Relaxed structures from a DFT study of the ligand transfer O* + NbF5 → O-NbF4* + F*, which hands F to a top Cu atom (originally bonded to 1 O) on bare Cu2O(111)

They can include metastable forms and reference structures, such as a clean host or a free molecule. Learned potentials proposed many of the starting structures, and made any amorphous part.

A slab (64 Cu and 32 O atoms), relaxed in r2SCAN+rVV10 with the first 48 atoms held:
96
Lattice="11.9648 0 0 -5.9824 10.3618 0 0 0 25" pbc="T T F"
O 3.5 1.739 6
O 9.482 1.739 6
O 0.509 6.92 6
O 6.491 6.92 6
Cu -1.04 2.603 6.627
Cu 4.942 2.603 6.627
Cu -4.031 7.784 6.627
Cu 1.951 7.784 6.627
Cu 3.378 0.077 6.687
Cu 9.361 0.077 6.687
Cu 2.124 2.662 6.716
Cu 8.107 2.662 6.716
Cu 0.387 5.258 6.687
Cu 6.369 5.258 6.687
Cu -0.867 7.843 6.716
Cu 5.116 7.843 6.716
O 0.505 3.472 7.111
O 6.487 3.472 7.111
O -2.486 8.653 7.111
O 3.496 8.653 7.111
Cu -2.011 4.684 7.224
Cu 3.971 4.684 7.224
Cu -5.002 9.865 7.224
Cu 0.98 9.865 7.224
O -0.15 0.395 8.472
O 5.833 0.395 8.472
O -3.141 5.576 8.472
O 2.841 5.576 8.472
Cu 0.05 3.676 8.914
Cu 6.032 3.676 8.914
Cu -2.941 8.857 8.914
Cu 3.041 8.857 8.914
Cu 1.334 1.229 9.211
Cu 4.325 1.218 9.158
Cu 7.316 1.229 9.211
Cu 10.307 1.218 9.158
Cu -1.658 6.41 9.211
Cu 1.334 6.399 9.158
Cu 4.325 6.41 9.211
Cu 7.316 6.399 9.158
Cu 2.772 3.872 9.252
Cu 8.754 3.872 9.252
Cu -0.219 9.053 9.252
Cu 5.763 9.053 9.252
O 2.842 2.11 9.836
O 8.824 2.11 9.836
O -0.149 7.291 9.836
O 5.833 7.291 9.836
O 5.639 3.943 10.713
O 2.645 9.121 10.713
O -0.203 3.732 10.751
O -3.195 8.909 10.751
Cu 7.255 4.672 11.279
Cu 1.25 4.759 11.296
Cu -1.743 9.94 11.293
Cu 4.262 9.851 11.276
Cu -0.156 1.994 11.391
Cu 5.627 2.247 11.447
Cu 4.17 4.849 11.393
Cu -3.146 7.172 11.393
Cu 2.636 7.425 11.449
Cu 1.178 10.03 11.391
Cu -1.692 4.565 11.455
Cu -4.684 9.744 11.453
Cu 2.74 1.879 11.665
Cu 8.55 2.206 11.662
Cu -0.251 7.059 11.665
Cu 5.558 7.387 11.662
O 11.77 0.266 12.054
O 5.666 0.522 12.077
O 8.78 5.446 12.061
O 2.677 5.701 12.081
Cu 10.575 0.537 13.496
O 2.702 1.612 13.507
O 8.237 2.395 13.492
Cu 7.585 5.718 13.502
O -0.291 6.792 13.508
O 5.247 7.575 13.492
Cu -0.734 9.767 13.549
Cu 2.258 4.587 13.555
Cu 8.215 0.596 13.922
Cu 1.134 2.496 13.932
Cu 3.976 2.897 13.879
Cu 9.983 2.856 13.88
Cu 6.707 3.365 13.856
Cu -0.213 4.984 13.878
Cu 5.225 5.776 13.925
Cu -1.858 7.678 13.932
Cu 6.991 8.038 13.881
Cu 0.985 8.077 13.875
Cu 3.717 8.546 13.853
Cu -3.204 10.166 13.878
O -0.361 3.303 14.526
O 5.18 4.077 14.515
O -3.353 8.485 14.526
O 2.188 9.258 14.509

A slab (64 Cu, 5 F, 1 Nb and 32 O atoms), relaxed in r2SCAN+rVV10 with the first 48 atoms held:
102
Lattice="11.9648 0 0 -5.9824 10.3618 0 0 0 25" pbc="T T F"
O 3.5 1.739 6
O 9.482 1.739 6
O 0.509 6.92 6
O 6.491 6.92 6
Cu -1.04 2.603 6.627
Cu 4.942 2.603 6.627
Cu -4.031 7.784 6.627
Cu 1.951 7.784 6.627
Cu 3.378 0.077 6.687
Cu 9.361 0.077 6.687
Cu 2.124 2.662 6.716
Cu 8.107 2.662 6.716
Cu 0.387 5.258 6.687
Cu 6.369 5.258 6.687
Cu -0.867 7.843 6.716
Cu 5.116 7.843 6.716
O 0.505 3.472 7.111
O 6.487 3.472 7.111
O -2.486 8.653 7.111
O 3.496 8.653 7.111
Cu -2.011 4.684 7.224
Cu 3.971 4.684 7.224
Cu -5.002 9.865 7.224
Cu 0.98 9.865 7.224
O -0.15 0.395 8.472
O 5.833 0.395 8.472
O -3.141 5.576 8.472
O 2.841 5.576 8.472
Cu 0.05 3.676 8.914
Cu 6.032 3.676 8.914
Cu -2.941 8.857 8.914
Cu 3.041 8.857 8.914
Cu 1.334 1.229 9.211
Cu 4.325 1.218 9.158
Cu 7.316 1.229 9.211
Cu 10.307 1.218 9.158
Cu -1.658 6.41 9.211
Cu 1.334 6.399 9.158
Cu 4.325 6.41 9.211
Cu 7.316 6.399 9.158
Cu 2.772 3.872 9.252
Cu 8.754 3.872 9.252
Cu -0.219 9.053 9.252
Cu 5.763 9.053 9.252
O 2.842 2.11 9.836
O 8.824 2.11 9.836
O -0.149 7.291 9.836
O 5.833 7.291 9.836
O 5.749 3.738 10.742
O 2.747 9.035 10.739
O -3.212 9.157 10.727
O -0.243 3.782 10.755
Cu 4.287 4.645 11.427
Cu 1.265 4.684 11.389
Cu 7.221 4.695 11.371
Cu -1.713 4.751 11.373
Cu 2.777 7.298 11.411
Cu -3.192 7.424 11.368
Cu 5.764 2.024 11.509
Cu -0.241 2.053 11.492
Cu 1.212 9.806 11.507
Cu 4.252 9.831 11.518
Cu -4.71 9.897 11.549
Cu -1.678 9.932 11.462
Cu 2.727 1.938 11.671
Cu 8.68 1.973 11.65
Cu 0.062 7.222 11.661
Cu 5.897 7.393 11.672
O -3.25 5.666 11.919
O 2.8 5.547 12.038
O 5.764 0.343 12.222
O 11.719 0.328 12.262
Cu -1.243 8.214 13.29
O 2.625 1.825 13.514
O 8.599 1.911 13.474
O 5.957 7.409 13.514
Cu 1.157 3.002 13.643
Cu 10.126 2.988 13.556
Cu -0.368 5.943 13.566
Cu 1.188 7.878 13.575
Cu 4.113 2.899 13.681
Cu 7.082 2.931 13.669
Cu 8.863 5.279 13.716
Cu 5.808 5.586 13.692
Cu 8.678 0.101 13.773
Cu 2.216 5.399 13.788
Cu 4.269 8.109 13.779
Cu 2.922 0.014 13.865
Cu -4.304 7.999 13.901
Cu -0.368 0.978 13.997
O 5.587 3.849 14.055
O -0.373 4.053 14.106
O 2.662 8.738 14.264
O -2.699 8.657 14.486
F 9.233 4.365 15.265
F 1.528 5.043 15.441
Cu -1.863 7.213 15.385
F -0.394 1.943 15.583
Nb -0.529 4.209 16.152
O -0.934 5.947 16.314
F -1.747 3.438 17.323
F 0.779 3.798 17.401

A slab (64 Cu, 5 F, 1 Nb and 32 O atoms, net moment 2 μB), relaxed in r2SCAN+rVV10 with the first 48 atoms held:
102
Lattice="11.9648 0 0 -5.9824 10.3618 0 0 0 25" pbc="T T F"
O 3.5 1.739 6
O 9.482 1.739 6
O 0.509 6.92 6
O 6.491 6.92 6
Cu -1.04 2.603 6.627
Cu 4.942 2.603 6.627
Cu -4.031 7.784 6.627
Cu 1.951 7.784 6.627
Cu 3.378 0.077 6.687
Cu 9.361 0.077 6.687
Cu 2.124 2.662 6.716
Cu 8.107 2.662 6.716
Cu 0.387 5.258 6.687
Cu 6.369 5.258 6.687
Cu -0.867 7.843 6.716
Cu 5.116 7.843 6.716
O 0.505 3.472 7.111
O 6.487 3.472 7.111
O -2.486 8.653 7.111
O 3.496 8.653 7.111
Cu -2.011 4.684 7.224
Cu 3.971 4.684 7.224
Cu -5.002 9.865 7.224
Cu 0.98 9.865 7.224
O -0.15 0.395 8.472
O 5.833 0.395 8.472
O -3.141 5.576 8.472
O 2.841 5.576 8.472
Cu 0.05 3.676 8.914
Cu 6.032 3.676 8.914
Cu -2.941 8.857 8.914
Cu 3.041 8.857 8.914
Cu 1.334 1.229 9.211
Cu 4.325 1.218 9.158
Cu 7.316 1.229 9.211
Cu 10.307 1.218 9.158
Cu -1.658 6.41 9.211
Cu 1.334 6.399 9.158
Cu 4.325 6.41 9.211
Cu 7.316 6.399 9.158
Cu 2.772 3.872 9.252
Cu 8.754 3.872 9.252
Cu -0.219 9.053 9.252
Cu 5.763 9.053 9.252
O 2.842 2.11 9.836
O 8.824 2.11 9.836
O -0.149 7.291 9.836
O 5.833 7.291 9.836
O 5.741 3.734 10.744
O 2.738 9.032 10.739
O -3.201 9.162 10.73
O -0.242 3.787 10.755
Cu 4.279 4.64 11.436
Cu 1.265 4.69 11.391
Cu 7.211 4.691 11.381
Cu -1.711 4.756 11.375
Cu 2.769 7.296 11.415
Cu -3.194 7.429 11.372
Cu 5.765 2.034 11.54
Cu -0.238 2.058 11.49
Cu 1.209 9.794 11.527
Cu 4.245 9.832 11.514
Cu -4.704 9.898 11.548
Cu -1.669 9.933 11.473
Cu 8.69 1.984 11.649
Cu 2.723 1.94 11.67
Cu 0.045 7.216 11.661
Cu 5.894 7.384 11.673
O -3.256 5.666 11.911
O 2.797 5.548 12.051
O 5.773 0.35 12.238
O 11.719 0.326 12.251
Cu -1.267 8.201 13.291
O 2.627 1.825 13.514
O 8.601 1.923 13.474
Cu 10.135 2.996 13.545
O 5.954 7.4 13.515
Cu 7.077 2.937 13.642
Cu 1.154 2.998 13.643
Cu -0.373 5.945 13.571
Cu 1.175 7.891 13.569
Cu 8.684 0.108 13.742
Cu 4.128 2.889 13.662
Cu 8.845 5.277 13.708
Cu 5.812 5.574 13.692
Cu 2.2 5.41 13.795
Cu 4.267 8.11 13.763
Cu 2.912 0.011 13.864
Cu -4.308 7.997 13.899
Cu -0.371 0.975 13.985
O 5.588 3.84 14.081
O -0.371 4.056 14.112
O 2.66 8.748 14.242
O -2.708 8.657 14.496
F 9.221 4.376 15.261
Cu -1.871 7.214 15.396
F 1.517 5.063 15.451
F -0.394 1.93 15.571
Nb -0.537 4.211 16.151
O -0.945 5.947 16.329
F -1.757 3.423 17.309
F 0.771 3.788 17.397

A slab (64 Cu, 5 F, 1 Nb and 32 O atoms), relaxed in r2SCAN+rVV10 with the first 48 atoms held:
102
Lattice="11.9648 0 0 -5.9824 10.3618 0 0 0 25" pbc="T T F"
O 3.5 1.739 6
O 9.482 1.739 6
O 0.509 6.92 6
O 6.491 6.92 6
Cu -1.04 2.603 6.627
Cu 4.942 2.603 6.627
Cu -4.031 7.784 6.627
Cu 1.951 7.784 6.627
Cu 3.378 0.077 6.687
Cu 9.361 0.077 6.687
Cu 2.124 2.662 6.716
Cu 8.107 2.662 6.716
Cu 0.387 5.258 6.687
Cu 6.369 5.258 6.687
Cu -0.867 7.843 6.716
Cu 5.116 7.843 6.716
O 0.505 3.472 7.111
O 6.487 3.472 7.111
O -2.486 8.653 7.111
O 3.496 8.653 7.111
Cu -2.011 4.684 7.224
Cu 3.971 4.684 7.224
Cu -5.002 9.865 7.224
Cu 0.98 9.865 7.224
O -0.15 0.395 8.472
O 5.833 0.395 8.472
O -3.141 5.576 8.472
O 2.841 5.576 8.472
Cu 0.05 3.676 8.914
Cu 6.032 3.676 8.914
Cu -2.941 8.857 8.914
Cu 3.041 8.857 8.914
Cu 1.334 1.229 9.211
Cu 4.325 1.218 9.158
Cu 7.316 1.229 9.211
Cu 10.307 1.218 9.158
Cu -1.658 6.41 9.211
Cu 1.334 6.399 9.158
Cu 4.325 6.41 9.211
Cu 7.316 6.399 9.158
Cu 2.772 3.872 9.252
Cu 8.754 3.872 9.252
Cu -0.219 9.053 9.252
Cu 5.763 9.053 9.252
O 2.842 2.11 9.836
O 8.824 2.11 9.836
O -0.149 7.291 9.836
O 5.833 7.291 9.836
O -0.2 3.892 10.733
O 5.549 4.041 10.681
O 2.725 8.789 10.764
O -3.203 9.035 10.752
Cu 4.201 9.83 11.234
Cu -0.21 2.15 11.339
Cu 7.145 4.747 11.324
Cu 1.409 4.804 11.285
Cu 1.311 9.893 11.252
Cu 5.689 2.325 11.384
Cu -1.732 4.694 11.393
Cu 3.848 4.719 11.412
Cu -3.213 7.298 11.406
Cu -1.716 9.987 11.354
Cu 2.796 6.934 11.453
Cu -4.71 9.874 11.459
Cu 5.648 7.638 11.618
Cu 8.575 2.023 11.656
Cu 2.879 2.24 11.671
Cu -0.136 7.109 11.674
O 11.682 0.403 11.918
O 5.815 0.54 11.856
O 8.694 5.541 11.975
Cu 4.713 6.029 13.236
Cu 2.407 5.374 13.31
O 5.416 7.852 13.415
Cu 0 9.819 13.395
Cu 10.632 0.395 13.5
O 8.275 2.039 13.481
O 2.933 2.257 13.519
O -0.345 6.95 13.501
Cu 2.908 0.423 13.634
Cu 6.893 3.262 13.598
Cu 1.231 2.928 13.714
Cu 4.28 3.504 13.745
Cu 9.957 2.765 13.797
Cu -0.394 5.137 13.819
Cu 8.907 5.151 13.811
Cu -1.739 8.105 13.751
Cu -4.786 8.316 13.768
Cu 8.288 0.313 14.118
O 5.716 4.587 14.135
Cu 3.87 8.521 14.101
O -3.175 9.085 14.156
O -0.401 3.4 14.283
Cu 1.053 7.939 14.259
O 7.627 6.523 14.568
F 1.847 6.141 14.915
O 2.34 9.054 14.888
F 8.588 4.474 15.573
Nb 6.709 5.467 15.81
F 5.104 6.442 15.962
F 6.361 3.738 16.512
F 7.296 6.184 17.421

A slab (64 Cu, 5 F, 1 Nb and 32 O atoms), relaxed in r2SCAN+rVV10 with the first 48 atoms held:
102
Lattice="11.9648 0 0 -5.9824 10.3618 0 0 0 25" pbc="T T F"
O 3.5 1.739 6
O 9.482 1.739 6
O 0.509 6.92 6
O 6.491 6.92 6
Cu -1.04 2.603 6.627
Cu 4.942 2.603 6.627
Cu -4.031 7.784 6.627
Cu 1.951 7.784 6.627
Cu 3.378 0.077 6.687
Cu 9.361 0.077 6.687
Cu 2.124 2.662 6.716
Cu 8.107 2.662 6.716
Cu 0.387 5.258 6.687
Cu 6.369 5.258 6.687
Cu -0.867 7.843 6.716
Cu 5.116 7.843 6.716
O 0.505 3.472 7.111
O 6.487 3.472 7.111
O -2.486 8.653 7.111
O 3.496 8.653 7.111
Cu -2.011 4.684 7.224
Cu 3.971 4.684 7.224
Cu -5.002 9.865 7.224
Cu 0.98 9.865 7.224
O -0.15 0.395 8.472
O 5.833 0.395 8.472
O -3.141 5.576 8.472
O 2.841 5.576 8.472
Cu 0.05 3.676 8.914
Cu 6.032 3.676 8.914
Cu -2.941 8.857 8.914
Cu 3.041 8.857 8.914
Cu 1.334 1.229 9.211
Cu 4.325 1.218 9.158
Cu 7.316 1.229 9.211
Cu 10.307 1.218 9.158
Cu -1.658 6.41 9.211
Cu 1.334 6.399 9.158
Cu 4.325 6.41 9.211
Cu 7.316 6.399 9.158
Cu 2.772 3.872 9.252
Cu 8.754 3.872 9.252
Cu -0.219 9.053 9.252
Cu 5.763 9.053 9.252
O 2.842 2.11 9.836
O 8.824 2.11 9.836
O -0.149 7.291 9.836
O 5.833 7.291 9.836
O -0.204 3.884 10.735
O 5.554 4.048 10.684
O 2.726 8.786 10.762
O -3.201 9.039 10.754
Cu 4.208 9.823 11.232
Cu -0.206 2.139 11.347
Cu 7.153 4.749 11.332
Cu 1.409 4.8 11.277
Cu 1.319 9.894 11.259
Cu -1.706 9.989 11.346
Cu 5.698 2.325 11.369
Cu -1.732 4.697 11.392
Cu 3.847 4.715 11.412
Cu -3.224 7.304 11.407
Cu 2.797 6.933 11.456
Cu -4.709 9.867 11.469
Cu 5.664 7.627 11.62
Cu 8.569 2.016 11.656
Cu 2.865 2.226 11.671
Cu -0.12 7.108 11.672
O 11.689 0.394 11.94
O 5.82 0.544 11.858
O 8.7 5.552 11.997
Cu 4.703 6.033 13.24
Cu 2.401 5.37 13.308
O 5.436 7.846 13.419
Cu -0.003 9.816 13.391
Cu 10.586 0.413 13.484
O 8.263 2.044 13.483
O 2.918 2.245 13.519
O -0.332 6.944 13.497
Cu 2.916 0.409 13.644
Cu 6.88 3.265 13.597
Cu 1.215 2.925 13.698
Cu -1.733 8.086 13.743
Cu 9.94 2.785 13.791
Cu 4.262 3.494 13.752
Cu -0.409 5.135 13.819
Cu 8.892 5.166 13.829
Cu -4.75 8.262 13.762
Cu 8.272 0.315 14.12
O 5.698 4.58 14.147
Cu 3.875 8.516 14.082
O -3.165 9.067 14.167
O -0.415 3.399 14.284
Cu 1.064 7.938 14.258
O 7.602 6.503 14.615
F 1.83 6.107 14.92
O 2.352 9.053 14.882
F 8.59 4.446 15.573
Nb 6.684 5.423 15.833
F 5.087 6.4 16.006
F 6.356 3.679 16.502
F 7.279 6.1 17.457

A slab (64 Cu, 5 F, 1 Nb and 32 O atoms), relaxed in r2SCAN+rVV10 with the first 48 atoms held:
102
Lattice="11.9648 0 0 -5.9824 10.3618 0 0 0 25" pbc="T T F"
O 3.5 1.739 6
O 9.482 1.739 6
O 0.509 6.92 6
O 6.491 6.92 6
Cu -1.04 2.603 6.627
Cu 4.942 2.603 6.627
Cu -4.031 7.784 6.627
Cu 1.951 7.784 6.627
Cu 3.378 0.077 6.687
Cu 9.361 0.077 6.687
Cu 2.124 2.662 6.716
Cu 8.107 2.662 6.716
Cu 0.387 5.258 6.687
Cu 6.369 5.258 6.687
Cu -0.867 7.843 6.716
Cu 5.116 7.843 6.716
O 0.505 3.472 7.111
O 6.487 3.472 7.111
O -2.486 8.653 7.111
O 3.496 8.653 7.111
Cu -2.011 4.684 7.224
Cu 3.971 4.684 7.224
Cu -5.002 9.865 7.224
Cu 0.98 9.865 7.224
O -0.15 0.395 8.472
O 5.833 0.395 8.472
O -3.141 5.576 8.472
O 2.841 5.576 8.472
Cu 0.05 3.676 8.914
Cu 6.032 3.676 8.914
Cu -2.941 8.857 8.914
Cu 3.041 8.857 8.914
Cu 1.334 1.229 9.211
Cu 4.325 1.218 9.158
Cu 7.316 1.229 9.211
Cu 10.307 1.218 9.158
Cu -1.658 6.41 9.211
Cu 1.334 6.399 9.158
Cu 4.325 6.41 9.211
Cu 7.316 6.399 9.158
Cu 2.772 3.872 9.252
Cu 8.754 3.872 9.252
Cu -0.219 9.053 9.252
Cu 5.763 9.053 9.252
O 2.842 2.11 9.836
O 8.824 2.11 9.836
O -0.149 7.291 9.836
O 5.833 7.291 9.836
O -0.171 3.903 10.734
O 5.574 4.054 10.69
O -3.209 9.027 10.739
O 2.675 8.825 10.752
Cu 4.183 9.831 11.199
Cu -0.204 2.151 11.34
Cu 2.709 6.944 11.321
Cu 1.271 9.914 11.297
Cu 5.707 2.329 11.36
Cu -1.694 4.71 11.413
Cu 7.178 4.722 11.35
Cu 1.452 4.755 11.367
Cu -3.24 7.298 11.399
Cu -4.723 9.882 11.409
Cu -1.717 9.954 11.371
Cu 3.974 4.861 11.469
Cu 5.403 7.468 11.615
Cu 2.762 2.085 11.665
Cu 8.641 2.062 11.654
Cu 0.013 7.178 11.673
O 11.665 0.388 11.891
O 5.776 0.561 11.884
O 8.719 5.548 12.002
Cu 2.556 5.47 13.293
Cu 10.551 0.539 13.416
O 5.215 7.915 13.398
O 2.78 1.948 13.503
O 8.384 2.194 13.464
O -0.087 7.149 13.517
Cu -0.032 9.989 13.507
Cu 6.89 3.27 13.596
Cu 7.009 8.307 13.62
Cu 2.846 0.107 13.651
Cu 1.206 2.894 13.678
Cu 10.049 2.955 13.743
Cu 4.08 3.232 13.668
Cu -0.125 5.322 13.707
Cu 5.045 6.085 13.744
Cu -1.695 8.019 13.71
Cu 8.333 5.515 13.79
O 5.463 4.314 14.104
O -3.283 8.736 14.133
O -0.333 3.625 14.235
Cu 8.307 0.539 14.258
Cu 3.818 8.737 14.259
Cu 1.168 8.213 14.386
F 2.381 6.539 14.808
O 2.36 9.352 15.143
F 7.868 5.354 15.554
F 6.866 3 15.786
O 5.378 6.285 15.767
Nb 5.996 4.727 16.309
F 4.412 3.811 16.702
F 6.621 4.988 18.034

A slab (64 Cu, 5 F, 1 Nb and 32 O atoms), relaxed in r2SCAN+rVV10 with the first 48 atoms held:
102
Lattice="11.9648 0 0 -5.9824 10.3618 0 0 0 25" pbc="T T F"
O 3.5 1.739 6
O 9.482 1.739 6
O 0.509 6.92 6
O 6.491 6.92 6
Cu -1.04 2.603 6.627
Cu 4.942 2.603 6.627
Cu -4.031 7.784 6.627
Cu 1.951 7.784 6.627
Cu 3.378 0.077 6.687
Cu 9.361 0.077 6.687
Cu 2.124 2.662 6.716
Cu 8.107 2.662 6.716
Cu 0.387 5.258 6.687
Cu 6.369 5.258 6.687
Cu -0.867 7.843 6.716
Cu 5.116 7.843 6.716
O 0.505 3.472 7.111
O 6.487 3.472 7.111
O -2.486 8.653 7.111
O 3.496 8.653 7.111
Cu -2.011 4.684 7.224
Cu 3.971 4.684 7.224
Cu -5.002 9.865 7.224
Cu 0.98 9.865 7.224
O -0.15 0.395 8.472
O 5.833 0.395 8.472
O -3.141 5.576 8.472
O 2.841 5.576 8.472
Cu 0.05 3.676 8.914
Cu 6.032 3.676 8.914
Cu -2.941 8.857 8.914
Cu 3.041 8.857 8.914
Cu 1.334 1.229 9.211
Cu 4.325 1.218 9.158
Cu 7.316 1.229 9.211
Cu 10.307 1.218 9.158
Cu -1.658 6.41 9.211
Cu 1.334 6.399 9.158
Cu 4.325 6.41 9.211
Cu 7.316 6.399 9.158
Cu 2.772 3.872 9.252
Cu 8.754 3.872 9.252
Cu -0.219 9.053 9.252
Cu 5.763 9.053 9.252
O 2.842 2.11 9.836
O 8.824 2.11 9.836
O -0.149 7.291 9.836
O 5.833 7.291 9.836
O -0.154 3.901 10.737
O 5.576 4.066 10.691
O -3.21 9.044 10.74
O 2.685 8.828 10.755
Cu 4.19 9.833 11.212
Cu 7.174 4.744 11.348
Cu 2.713 6.944 11.306
Cu 1.28 9.907 11.322
Cu -1.709 9.975 11.347
Cu -0.2 2.152 11.352
Cu 5.697 2.341 11.363
Cu -1.682 4.713 11.394
Cu 1.464 4.753 11.379
Cu 3.96 4.843 11.446
Cu -3.23 7.314 11.395
Cu -4.731 9.887 11.413
Cu 5.446 7.529 11.618
Cu 2.785 2.082 11.666
Cu 8.634 2.087 11.653
Cu 0.002 7.166 11.674
O 11.664 0.396 11.916
O 5.791 0.571 11.875
O 8.731 5.557 11.978
Cu 2.584 5.491 13.278
Cu 10.518 0.555 13.418
O 5.218 7.942 13.398
O 2.819 1.953 13.503
O 8.364 2.255 13.459
O -0.09 7.118 13.521
Cu -0.183 10.01 13.519
Cu 6.875 3.328 13.606
Cu 7.015 8.341 13.642
Cu 2.902 0.112 13.668
Cu 1.235 2.881 13.694
Cu 10.047 2.976 13.747
Cu 4.102 3.245 13.708
Cu -0.112 5.295 13.726
Cu -1.702 7.982 13.742
Cu 8.475 5.466 13.784
Cu 5.112 6.125 13.806
Cu 8.264 0.591 14.221
O -0.314 3.594 14.248
O 5.456 4.343 14.2
O -3.271 8.747 14.156
Cu 3.78 8.751 14.232
Cu 1.133 8.248 14.331
F 2.633 6.667 14.73
O 2.309 9.396 15.087
F 8.094 5.27 15.564
O 5.684 6.395 15.702
F 6.881 3.031 15.88
Nb 6.177 4.815 16.347
F 4.545 4.106 16.903
F 6.872 5.14 18.032

A slab (64 Cu, 5 F, 1 Nb and 32 O atoms), relaxed in r2SCAN+rVV10 with the first 48 atoms held:
102
Lattice="11.9648 0 0 -5.9824 10.3618 0 0 0 25" pbc="T T F"
O 3.5 1.739 6
O 9.482 1.739 6
O 0.509 6.92 6
O 6.491 6.92 6
Cu -1.04 2.603 6.627
Cu 4.942 2.603 6.627
Cu -4.031 7.784 6.627
Cu 1.951 7.784 6.627
Cu 3.378 0.077 6.687
Cu 9.361 0.077 6.687
Cu 2.124 2.662 6.716
Cu 8.107 2.662 6.716
Cu 0.387 5.258 6.687
Cu 6.369 5.258 6.687
Cu -0.867 7.843 6.716
Cu 5.116 7.843 6.716
O 0.505 3.472 7.111
O 6.487 3.472 7.111
O -2.486 8.653 7.111
O 3.496 8.653 7.111
Cu -2.011 4.684 7.224
Cu 3.971 4.684 7.224
Cu -5.002 9.865 7.224
Cu 0.98 9.865 7.224
O -0.15 0.395 8.472
O 5.833 0.395 8.472
O -3.141 5.576 8.472
O 2.841 5.576 8.472
Cu 0.05 3.676 8.914
Cu 6.032 3.676 8.914
Cu -2.941 8.857 8.914
Cu 3.041 8.857 8.914
Cu 1.334 1.229 9.211
Cu 4.325 1.218 9.158
Cu 7.316 1.229 9.211
Cu 10.307 1.218 9.158
Cu -1.658 6.41 9.211
Cu 1.334 6.399 9.158
Cu 4.325 6.41 9.211
Cu 7.316 6.399 9.158
Cu 2.772 3.872 9.252
Cu 8.754 3.872 9.252
Cu -0.219 9.053 9.252
Cu 5.763 9.053 9.252
O 2.842 2.11 9.836
O 8.824 2.11 9.836
O -0.149 7.291 9.836
O 5.833 7.291 9.836
O 5.545 3.949 10.685
O 2.664 8.789 10.747
O -0.07 3.898 10.781
O -3.261 8.932 10.75
Cu 4.164 9.817 11.19
Cu 5.665 2.208 11.349
Cu 7.141 4.656 11.335
Cu 1.24 9.836 11.333
Cu -1.779 9.915 11.296
Cu -0.149 2.137 11.379
Cu -1.658 4.618 11.447
Cu 3.982 4.887 11.421
Cu -3.245 7.186 11.413
Cu -4.754 9.836 11.423
Cu 1.526 4.833 11.467
Cu 2.699 6.972 11.493
Cu 8.559 1.878 11.64
Cu 2.664 1.957 11.644
Cu -0.267 6.988 11.64
Cu 5.631 7.619 11.605
O 5.726 0.443 11.918
O 11.637 0.369 11.918
O 8.71 5.414 12.017
Cu 5.353 5.9 13.291
O -0.614 6.679 13.415
O 5.434 7.806 13.411
Cu -0.422 9.633 13.408
Cu 10.598 0.149 13.511
O 8.281 1.741 13.463
O 2.697 1.844 13.474
Cu 4.088 3.031 13.495
Cu 2.871 5.558 13.495
Cu 6.927 2.959 13.588
Cu 7.998 5.636 13.724
Cu 1.02 2.484 13.831
O 5.524 4.096 13.838
Cu 7.144 8.294 13.838
Cu 2.875 0.059 13.85
Cu 9.902 2.479 13.886
Cu -0.52 4.887 13.891
Cu -1.963 7.789 13.91
Cu 0.845 7.673 14.013
Cu 3.749 8.254 13.989
Cu 2.2 10.342 13.992
O -0.526 3.164 14.425
F 1.318 5.398 14.61
O -3.265 8.795 14.584
O 2.155 8.691 14.705
O 4.116 5.704 15.168
F 7.032 5.717 15.34
F 6.669 3.159 15.857
Nb 5.317 4.608 15.956
F 4.101 3.277 16.461
F 5.674 5.393 17.598

A slab (64 Cu, 5 F, 1 Nb and 32 O atoms), relaxed in r2SCAN+rVV10 with the first 48 atoms held:
102
Lattice="11.9648 0 0 -5.9824 10.3618 0 0 0 25" pbc="T T F"
O 3.5 1.739 6
O 9.482 1.739 6
O 0.509 6.92 6
O 6.491 6.92 6
Cu -1.04 2.603 6.627
Cu 4.942 2.603 6.627
Cu -4.031 7.784 6.627
Cu 1.951 7.784 6.627
Cu 3.378 0.077 6.687
Cu 9.361 0.077 6.687
Cu 2.124 2.662 6.716
Cu 8.107 2.662 6.716
Cu 0.387 5.258 6.687
Cu 6.369 5.258 6.687
Cu -0.867 7.843 6.716
Cu 5.116 7.843 6.716
O 0.505 3.472 7.111
O 6.487 3.472 7.111
O -2.486 8.653 7.111
O 3.496 8.653 7.111
Cu -2.011 4.684 7.224
Cu 3.971 4.684 7.224
Cu -5.002 9.865 7.224
Cu 0.98 9.865 7.224
O -0.15 0.395 8.472
O 5.833 0.395 8.472
O -3.141 5.576 8.472
O 2.841 5.576 8.472
Cu 0.05 3.676 8.914
Cu 6.032 3.676 8.914
Cu -2.941 8.857 8.914
Cu 3.041 8.857 8.914
Cu 1.334 1.229 9.211
Cu 4.325 1.218 9.158
Cu 7.316 1.229 9.211
Cu 10.307 1.218 9.158
Cu -1.658 6.41 9.211
Cu 1.334 6.399 9.158
Cu 4.325 6.41 9.211
Cu 7.316 6.399 9.158
Cu 2.772 3.872 9.252
Cu 8.754 3.872 9.252
Cu -0.219 9.053 9.252
Cu 5.763 9.053 9.252
O 2.842 2.11 9.836
O 8.824 2.11 9.836
O -0.149 7.291 9.836
O 5.833 7.291 9.836
O 5.553 3.959 10.69
O 2.67 8.786 10.749
O -0.081 3.906 10.779
O -3.25 8.934 10.752
Cu 4.168 9.812 11.195
Cu 5.681 2.214 11.342
Cu 7.153 4.67 11.341
Cu 1.248 9.833 11.338
Cu -1.766 9.913 11.3
Cu -0.152 2.137 11.356
Cu 3.971 4.873 11.409
Cu -3.236 7.194 11.429
Cu -4.74 9.841 11.433
Cu -1.651 4.628 11.481
Cu 1.51 4.834 11.469
Cu 2.702 6.97 11.485
Cu 2.674 1.927 11.643
Cu 8.556 1.901 11.641
Cu -0.239 7.022 11.642
Cu 5.68 7.622 11.609
O 11.643 0.371 11.908
O 5.74 0.45 11.912
O 8.72 5.424 12.047
Cu 5.293 5.911 13.309
O -0.53 6.741 13.428
O 5.453 7.806 13.413
Cu 10.609 0.186 13.504
O 2.712 1.813 13.474
O 8.285 1.795 13.468
Cu 4.058 3.05 13.491
Cu 2.81 5.548 13.477
Cu -0.439 9.705 13.451
Cu 6.891 2.969 13.579
Cu 7.969 5.655 13.73
Cu 1.045 2.489 13.807
Cu 9.922 2.523 13.849
O 5.496 4.108 13.839
Cu 7.169 8.29 13.829
Cu 2.911 0.032 13.859
Cu -0.423 4.936 13.856
Cu -1.916 7.809 13.925
Cu 8.207 0.039 14.016
Cu 0.905 7.76 14.023
Cu 3.784 8.296 13.999
O -0.496 3.207 14.372
O -3.246 8.773 14.604
F 1.328 5.387 14.697
O 2.21 8.758 14.741
O 4.125 5.751 15.147
F 7.011 5.73 15.347
F 6.634 3.181 15.868
Nb 5.293 4.633 15.96
F 4.052 3.321 16.448
F 5.64 5.414 17.606
